Relaxed structures from a DFT study of gaseous SiS; name: silicon monosulfide

They can include metastable forms and fragments. An ion may have rearranged or come apart. Learned potentials proposed many of the starting structures.

The neutral form of SiS (1 S and 1 Si atoms, singlet), relaxed in ωB97X-D3(BJ):
2
pbc="F F F"
Si 0.805 -0.207 -0.476
S -0.805 0.207 0.476

The cation of SiS (1 S and 1 Si atoms, charge +1, doublet), relaxed in ωB97X-D3(BJ):
2
pbc="F F F"
Si 0.876 -0.205 -0.497
S -0.876 0.205 0.497

The anion of SiS (1 S and 1 Si atoms, charge -1, doublet), relaxed in ωB97X-D3(BJ):
2
pbc="F F F"
Si 0.831 -0.209 -0.529
S -0.831 0.209 0.529
